Relaxed structures from a DFT study of the etch step *Hf + *OH + HF(g) + H2O(g) → *Hf-F + H2O(g) + H2O(g) (HF turning OH into H2O, with H2O as the proton's relay) on hydroxylated monoclinic HfO2(-111), with 2.3 terminal OH, 2.3 bridging OH and 2.3 H2O per nm²

They can include metastable forms and reference structures, such as a clean host or a free molecule. Learned potentials proposed many of the starting structures, and made any amorphous part.

A slab (FH27Hf36O85), relaxed in r2SCAN+rVV10 with the first 54 atoms held:
149
Lattice="11.8704 0 0 -4.9449 11.0328 0 0 0 27.5" pbc="T T F"
H 5.781 0.335 6.001
H 0.175 4.016 6.001
H 6.436 7.677 6
H 2.74 1.61 6.149
H 3.403 8.965 6.148
O 3.085 2.509 6.249
H 2.27 3.106 6.204
H 9.008 5.277 6.155
H 8.532 6.772 6.205
O 3.746 9.864 6.249
H 2.931 10.46 6.204
O -2.521 6.178 6.25
O 6.57 0.337 6.549
O 7.226 7.679 6.548
O 0.965 4.016 6.55
H 7.351 2.435 6.778
H 1.745 6.111 6.779
H -3.86 9.795 6.774
O 7.866 3.129 7.224
O 2.26 6.805 7.224
O -3.345 10.486 7.223
O 10.631 0.476 7.784
O 5.025 4.154 7.785
O -0.58 7.831 7.784
O 4.208 0.469 7.934
O -1.397 4.146 7.936
O 4.867 7.824 7.935
Hf 9.511 2.274 8.338
Hf 3.906 5.952 8.338
Hf -1.699 9.63 8.337
Hf 3.778 2.548 8.42
Hf -1.828 6.225 8.42
Hf 4.438 9.903 8.42
O 8.237 0.675 8.486
O 2.632 4.353 8.487
O -2.974 8.031 8.483
Hf 6.253 0.118 8.597
O 1.75 1.951 8.561
Hf 0.649 3.796 8.598
O 8.016 5.628 8.565
Hf 6.913 7.473 8.598
O 2.41 9.307 8.561
Hf 0.501 0.396 8.899
Hf 6.766 4.074 8.9
Hf 1.161 7.751 8.899
O 5.815 2.093 9.198
O 0.21 5.771 9.199
O 6.476 9.449 9.198
O -0.583 2.231 9.48
O 5.682 5.909 9.48
O 0.077 9.586 9.479
O 8.479 3.11 9.806
O 2.873 6.789 9.806
O -2.731 10.466 9.805
O 3.743 2.849 10.459
O -1.868 6.52 10.457
O 4.399 10.209 10.458
O 6.621 0.166 10.842
O 1.012 3.839 10.843
O 7.277 7.517 10.833
O 0.202 0.295 11.025
O 6.469 3.968 11.02
O 0.863 7.645 11.02
Hf 5.465 1.995 11.36
Hf -0.143 5.669 11.356
Hf 6.122 9.351 11.355
O 4.207 0.412 11.594
O -1.397 4.09 11.612
Hf 5.996 5.969 11.607
O 4.861 7.768 11.594
Hf 0.396 9.649 11.614
Hf -0.266 2.297 11.653
O 9.648 1.686 11.83
Hf 8.518 3.486 11.814
O 4.039 5.356 11.817
Hf 2.903 7.16 11.807
O -1.561 9.037 11.809
Hf -2.701 10.842 11.806
Hf 8.393 0.101 12.04
Hf 2.787 3.771 12.037
Hf -2.819 7.463 12.028
O 1.775 1.804 12.387
O 8.03 5.483 12.384
O 2.431 9.157 12.387
O 7.246 1.95 12.576
O 1.62 5.611 12.577
O -3.978 9.295 12.563
O 4.506 2.897 12.943
O -1.091 6.604 12.935
O 5.167 10.271 12.934
O 6.011 6.334 13.619
O 0.419 10.011 13.628
O -0.243 2.634 13.675
O 3.22 7.218 13.935
O -2.363 10.889 13.935
O 8.873 3.598 13.994
O 2.434 3.675 14.183
O -3.17 7.361 14.164
O 3.072 11.019 14.186
Hf 1.489 1.688 14.513
Hf 7.714 5.394 14.493
Hf 2.147 9.054 14.511
Hf 7.62 1.976 14.796
O 6.487 3.825 14.77
Hf 1.977 5.633 14.788
O 0.893 7.491 14.838
Hf -3.616 9.319 14.802
O 0.248 0.122 14.866
O -0.04 5.091 14.939
O 6.273 8.752 14.895
O 5.644 1.412 14.966
Hf 4.479 3.227 14.975
Hf -1.125 6.942 14.953
Hf 5.134 10.568 14.962
Hf 4.981 7.182 15.094
Hf -0.601 10.865 15.099
Hf -1.271 3.487 15.218
O 9.664 1.559 15.394
O 4.015 5.303 15.467
O -1.564 8.979 15.476
O 3.245 1.62 15.623
O 3.876 8.97 15.634
O 9.419 5.404 15.719
O 0.514 2.624 16.19
O 6.618 6.307 16.185
O 1.038 9.967 16.203
H 1.031 3.357 16.573
H 7.132 6.968 16.68
H 1.567 10.618 16.687
O 7.387 1.97 16.849
O 1.661 5.351 16.841
O -3.94 9.038 16.842
H 9.104 5.574 17.029
O 5.203 3.34 17.129
O -0.432 6.93 17.138
H 6.055 2.791 17.179
H 5.501 4.258 17.219
H 0.372 6.324 17.179
H 6.621 9.948 17.19
O 5.813 10.554 17.152
H 11.116 0.411 17.268
H -0.084 7.825 17.263
H 8.191 2.044 17.372
H 2.465 5.363 17.369
H -3.163 9.009 17.407
O 10.231 3.455 17.477
H 9.787 4.227 17.923
H -0.845 3.206 17.96
F 8.904 5.518 18.043

A slab (FH27Hf36O85), relaxed in r2SCAN+rVV10 with the first 54 atoms held:
149
Lattice="11.8704 0 0 -4.9449 11.0328 0 0 0 27.5" pbc="T T F"
H 5.781 0.335 6.001
H 0.175 4.016 6.001
H 6.436 7.677 6
H 2.74 1.61 6.149
H 3.403 8.965 6.148
O 3.085 2.509 6.249
H 2.27 3.106 6.204
H 9.008 5.277 6.155
H 8.532 6.772 6.205
O 3.746 9.864 6.249
H 2.931 10.46 6.204
O -2.521 6.178 6.25
O 6.57 0.337 6.549
O 7.226 7.679 6.548
O 0.965 4.016 6.55
H 7.351 2.435 6.778
H 1.745 6.111 6.779
H -3.86 9.795 6.774
O 7.866 3.129 7.224
O 2.26 6.805 7.224
O -3.345 10.486 7.223
O 10.631 0.476 7.784
O 5.025 4.154 7.785
O -0.58 7.831 7.784
O 4.208 0.469 7.934
O -1.397 4.146 7.936
O 4.867 7.824 7.935
Hf 9.511 2.274 8.338
Hf 3.906 5.952 8.338
Hf -1.699 9.63 8.337
Hf 3.778 2.548 8.42
Hf -1.828 6.225 8.42
Hf 4.438 9.903 8.42
O 8.237 0.675 8.486
O 2.632 4.353 8.487
O -2.974 8.031 8.483
Hf 6.253 0.118 8.597
O 1.75 1.951 8.561
Hf 0.649 3.796 8.598
O 8.016 5.628 8.565
Hf 6.913 7.473 8.598
O 2.41 9.307 8.561
Hf 0.501 0.396 8.899
Hf 6.766 4.074 8.9
Hf 1.161 7.751 8.899
O 5.815 2.093 9.198
O 0.21 5.771 9.199
O 6.476 9.449 9.198
O -0.583 2.231 9.48
O 5.682 5.909 9.48
O 0.077 9.586 9.479
O 8.479 3.11 9.806
O 2.873 6.789 9.806
O -2.731 10.466 9.805
O 3.736 2.852 10.461
O -1.862 6.525 10.459
O 4.396 10.196 10.458
O 6.614 0.159 10.836
O 1.017 3.842 10.844
O 7.279 7.519 10.839
O 0.205 0.29 11.022
O 6.466 3.97 11.022
O 0.865 7.647 11.021
Hf 5.457 1.996 11.362
Hf -0.139 5.672 11.362
Hf 6.12 9.348 11.357
O 4.201 0.412 11.604
Hf -0.264 2.293 11.616
O -1.397 4.09 11.604
Hf 6.002 5.97 11.628
O 4.868 7.768 11.613
Hf 0.391 9.646 11.615
O 9.648 1.68 11.804
Hf 8.51 3.482 11.806
O 4.044 5.363 11.823
Hf 2.909 7.163 11.816
O -1.569 9.036 11.811
Hf -2.703 10.838 11.809
Hf 8.386 0.108 12.03
Hf 2.791 3.779 12.048
Hf -2.817 7.451 12.036
O 1.771 1.802 12.396
O 8.045 5.479 12.38
O 2.425 9.16 12.396
O 7.229 1.94 12.563
O 1.637 5.624 12.579
O -3.987 9.288 12.582
O 4.508 2.918 12.944
O -1.09 6.597 12.941
O 5.173 10.288 12.936
O -0.249 2.638 13.629
O 6.025 6.302 13.645
O 0.398 9.996 13.631
O 8.842 3.526 13.937
O -2.39 10.882 13.937
O 3.252 7.251 13.977
O 8.032 0.011 14.168
O 2.425 3.674 14.197
O -3.169 7.35 14.182
Hf 1.48 1.696 14.519
Hf 7.759 5.356 14.508
Hf 2.122 9.068 14.518
Hf 7.587 1.967 14.81
Hf 2.004 5.65 14.815
O 0.892 7.5 14.845
Hf -3.63 9.309 14.792
O 0.235 0.133 14.878
O 5.607 1.4 14.914
O 6.501 3.8 14.853
O 0.019 5.089 14.914
O 6.237 8.772 14.921
Hf 4.474 3.222 14.987
Hf -1.131 6.899 14.975
Hf 5.125 10.607 14.953
Hf -1.264 3.503 15.097
Hf 5.014 7.15 15.148
Hf -0.628 10.856 15.101
O 9.643 1.618 15.488
O 4.048 5.275 15.456
O -1.602 8.979 15.499
O 3.208 1.606 15.621
O -2.365 5.294 15.622
O 3.829 9.067 15.684
O 6.762 6.29 16.147
O 0.384 2.645 16.201
O 1.024 10.008 16.203
H 0.905 3.333 16.648
H 7.293 6.98 16.578
H 1.539 10.711 16.636
O 7.282 1.725 16.856
O 1.703 5.477 16.858
O -3.993 9.016 16.867
H 4.31 8.488 17.138
H 5.939 2.65 17.238
O 5.054 3.113 17.163
H 0.384 6.351 17.197
O -0.445 6.932 17.151
H 6.677 10.046 17.165
O 5.82 10.588 17.168
H 11.041 0.473 17.297
H -0.12 7.837 17.263
H 8.081 1.733 17.389
H 2.468 5.424 17.443
H -3.192 9.037 17.4
O 4.85 7.711 17.484
H 5.09 3.968 17.616
H 5.708 8.067 17.758
H 4.441 6.329 18.196
F 4.205 5.471 18.543

A slab (FH27Hf36O85), relaxed in r2SCAN+rVV10 with the first 54 atoms held:
149
Lattice="11.8704 0 0 -4.9449 11.0328 0 0 0 27.5" pbc="T T F"
H 5.781 0.335 6.001
H 0.175 4.016 6.001
H 6.436 7.677 6
H 2.74 1.61 6.149
H 3.403 8.965 6.148
O 3.085 2.509 6.249
H 2.27 3.106 6.204
H 9.008 5.277 6.155
H 8.532 6.772 6.205
O 3.746 9.864 6.249
H 2.931 10.46 6.204
O -2.521 6.178 6.25
O 6.57 0.337 6.549
O 7.226 7.679 6.548
O 0.965 4.016 6.55
H 7.351 2.435 6.778
H 1.745 6.111 6.779
H -3.86 9.795 6.774
O 7.866 3.129 7.224
O 2.26 6.805 7.224
O -3.345 10.486 7.223
O 10.631 0.476 7.784
O 5.025 4.154 7.785
O -0.58 7.831 7.784
O 4.208 0.469 7.934
O -1.397 4.146 7.936
O 4.867 7.824 7.935
Hf 9.511 2.274 8.338
Hf 3.906 5.952 8.338
Hf -1.699 9.63 8.337
Hf 3.778 2.548 8.42
Hf -1.828 6.225 8.42
Hf 4.438 9.903 8.42
O 8.237 0.675 8.486
O 2.632 4.353 8.487
O -2.974 8.031 8.483
Hf 6.253 0.118 8.597
O 1.75 1.951 8.561
Hf 0.649 3.796 8.598
O 8.016 5.628 8.565
Hf 6.913 7.473 8.598
O 2.41 9.307 8.561
Hf 0.501 0.396 8.899
Hf 6.766 4.074 8.9
Hf 1.161 7.751 8.899
O 5.815 2.093 9.198
O 0.21 5.771 9.199
O 6.476 9.449 9.198
O -0.583 2.231 9.48
O 5.682 5.909 9.48
O 0.077 9.586 9.479
O 8.479 3.11 9.806
O 2.873 6.789 9.806
O -2.731 10.466 9.805
O 3.741 2.841 10.462
O -1.872 6.514 10.459
O 4.396 10.204 10.46
O 6.62 0.165 10.844
O 1.012 3.84 10.84
O 7.274 7.513 10.838
O 0.202 0.293 11.02
O 6.47 3.968 11.021
O 0.864 7.643 11.021
Hf 5.465 1.994 11.365
Hf -0.145 5.669 11.357
Hf 6.117 9.351 11.361
O 4.21 0.413 11.617
Hf -0.264 2.291 11.63
O -1.397 4.09 11.622
Hf 5.996 5.966 11.617
O 4.864 7.766 11.611
Hf 0.397 9.645 11.612
O 9.647 1.686 11.819
Hf 8.514 3.487 11.817
O 4.034 5.358 11.802
Hf 2.904 7.159 11.809
O -1.566 9.034 11.798
Hf -2.701 10.837 11.805
Hf 8.396 0.101 12.045
Hf 2.789 3.772 12.039
Hf -2.824 7.46 12.032
O 1.778 1.8 12.384
O 8.026 5.48 12.404
O 2.433 9.156 12.392
O 7.242 1.949 12.581
O 1.618 5.607 12.583
O -3.98 9.296 12.563
O 4.523 2.937 12.945
O -1.089 6.613 12.937
O 5.171 10.282 12.939
O -0.248 2.614 13.648
O 5.99 6.291 13.636
O 0.403 9.959 13.625
O 3.211 7.205 13.935
O -2.373 10.883 13.938
O 8.838 3.568 13.983
O 2.432 3.662 14.184
O -3.181 7.363 14.165
O 3.084 11.02 14.19
Hf 1.49 1.678 14.514
Hf 7.715 5.39 14.535
Hf 2.14 9.043 14.518
Hf 7.6 1.959 14.811
Hf 1.975 5.628 14.788
Hf -3.628 9.32 14.805
O 0.234 0.123 14.868
O 5.614 1.394 14.857
O 6.497 3.81 14.935
O -0.032 5.086 14.918
O 0.896 7.48 14.893
O 6.26 8.759 14.89
Hf 4.484 3.231 14.982
Hf -1.141 6.925 14.953
Hf 5.13 10.573 14.984
Hf -1.26 3.469 15.145
Hf 4.978 7.172 15.109
Hf -0.603 10.849 15.081
O 9.64 1.596 15.462
O 3.996 5.296 15.48
O -1.573 8.967 15.488
O 3.234 1.61 15.647
O 3.868 8.957 15.622
O 9.434 5.389 15.68
O 0.492 2.623 16.153
O 6.654 6.376 16.181
O 1.044 10.013 16.195
H 1.01 3.34 16.557
H 7.161 7.087 16.611
H 1.57 10.718 16.614
O 7.269 1.668 16.847
O -3.94 9.06 16.85
O 1.621 5.313 16.863
H -1.995 4.793 17.131
H 5.97 2.512 17.19
O 5.073 2.995 17.178
H 0.409 6.34 17.163
O -0.444 6.885 17.174
H 6.589 9.995 17.239
O 5.705 10.457 17.164
H -0.16 7.801 17.306
H 8.033 1.65 17.436
H 2.43 5.35 17.383
H -3.138 9.05 17.379
O -1.466 4.009 17.483
H 10.683 0.278 17.619
H 4.444 2.383 17.575
H -0.616 4.359 17.785
H 9.982 2.629 18.186
F 9.757 1.77 18.539

A slab (FH23Hf36O83), relaxed in r2SCAN+rVV10 with the first 54 atoms held:
143
Lattice="11.8704 0 0 -4.9449 11.0328 0 0 0 27.5" pbc="T T F"
H 5.781 0.335 6.001
H 0.175 4.016 6.001
H 6.436 7.677 6
H 2.74 1.61 6.149
H 3.403 8.965 6.148
O 3.085 2.509 6.249
H 2.27 3.106 6.204
H 9.008 5.277 6.155
H 8.532 6.772 6.205
O 3.746 9.864 6.249
H 2.931 10.46 6.204
O -2.521 6.178 6.25
O 6.57 0.337 6.549
O 7.226 7.679 6.548
O 0.965 4.016 6.55
H 7.351 2.435 6.778
H 1.745 6.111 6.779
H -3.86 9.795 6.774
O 7.866 3.129 7.224
O 2.26 6.805 7.224
O -3.345 10.486 7.223
O 10.631 0.476 7.784
O 5.025 4.154 7.785
O -0.58 7.831 7.784
O 4.208 0.469 7.934
O -1.397 4.146 7.936
O 4.867 7.824 7.935
Hf 9.511 2.274 8.338
Hf 3.906 5.952 8.338
Hf -1.699 9.63 8.337
Hf 3.778 2.548 8.42
Hf -1.828 6.225 8.42
Hf 4.438 9.903 8.42
O 8.237 0.675 8.486
O 2.632 4.353 8.487
O -2.974 8.031 8.483
Hf 6.253 0.118 8.597
O 1.75 1.951 8.561
Hf 0.649 3.796 8.598
O 8.016 5.628 8.565
Hf 6.913 7.473 8.598
O 2.41 9.307 8.561
Hf 0.501 0.396 8.899
Hf 6.766 4.074 8.9
Hf 1.161 7.751 8.899
O 5.815 2.093 9.198
O 0.21 5.771 9.199
O 6.476 9.449 9.198
O -0.583 2.231 9.48
O 5.682 5.909 9.48
O 0.077 9.586 9.479
O 8.479 3.11 9.806
O 2.873 6.789 9.806
O -2.731 10.466 9.805
O 3.745 2.838 10.452
O -1.865 6.518 10.469
O 4.396 10.211 10.453
O 6.619 0.16 10.834
O 7.283 7.51 10.842
O 1.01 3.86 10.854
O 0.196 0.296 11.027
O 6.468 3.97 11.024
O 0.867 7.644 11.02
Hf 5.475 1.985 11.356
Hf -0.16 5.674 11.351
Hf 6.128 9.36 11.353
O 4.211 0.408 11.607
O -1.406 4.095 11.609
Hf 5.994 5.967 11.618
O 4.866 7.77 11.565
Hf 0.392 9.648 11.618
Hf -0.27 2.307 11.678
O 9.652 1.683 11.845
Hf 8.514 3.481 11.829
O 4.025 5.365 11.818
Hf 2.922 7.198 11.785
O -1.562 9.027 11.806
Hf -2.704 10.837 11.806
Hf 8.39 0.097 12.038
Hf 2.804 3.752 12.013
Hf -2.824 7.463 12.048
O 1.779 1.801 12.363
O 8.025 5.484 12.397
O 2.419 9.171 12.387
O -3.979 9.292 12.55
O 7.235 1.935 12.566
O 1.622 5.633 12.594
O 4.516 2.906 12.927
O 5.145 10.242 12.932
O -1.05 6.596 12.98
O 5.967 6.323 13.633
O 0.4 9.959 13.642
O -0.213 2.7 13.686
O 3.226 7.261 13.901
O -2.363 10.884 13.932
O 8.83 3.549 13.989
O 2.457 3.666 14.153
O -3.191 7.382 14.157
O 3.066 11.022 14.185
Hf 1.475 1.682 14.497
Hf 7.727 5.383 14.502
Hf 2.143 9.071 14.541
Hf 1.979 5.653 14.63
O 0.218 0.103 14.735
Hf 7.607 1.98 14.795
O 6.457 3.835 14.812
Hf -3.624 9.321 14.797
O 5.606 1.419 14.911
O 6.263 8.747 14.941
Hf 4.459 3.205 14.97
Hf -1.118 6.941 14.998
O 0.941 7.479 15.037
Hf 5.127 10.589 14.963
Hf 4.964 7.192 15.116
Hf -0.61 10.855 15.106
O 0.125 5.098 15.188
Hf -1.283 3.514 15.314
O 9.632 1.575 15.416
O -2.383 5.39 15.512
O -1.561 8.964 15.47
O 3.226 1.613 15.626
O 3.839 5.357 15.562
O 3.872 8.98 15.648
O 0.453 2.444 16.16
O 6.605 6.296 16.199
O 1.066 10.047 16.194
H 1.579 10.733 16.649
H 7.119 6.967 16.676
O 7.308 1.897 16.847
O -3.899 9.188 16.85
H 0.807 2.805 16.975
O 5.142 3.291 17.129
O 5.838 10.674 17.117
H 11.082 0.559 17.203
H 6.003 2.749 17.168
H 6.668 10.106 17.187
F -1.463 3.762 17.302
H 5.413 4.21 17.265
O -1.007 6.664 17.309
H 8.098 1.987 17.389
H -3.096 9.152 17.377
H -1.172 5.709 17.457
H -0.192 6.901 17.762
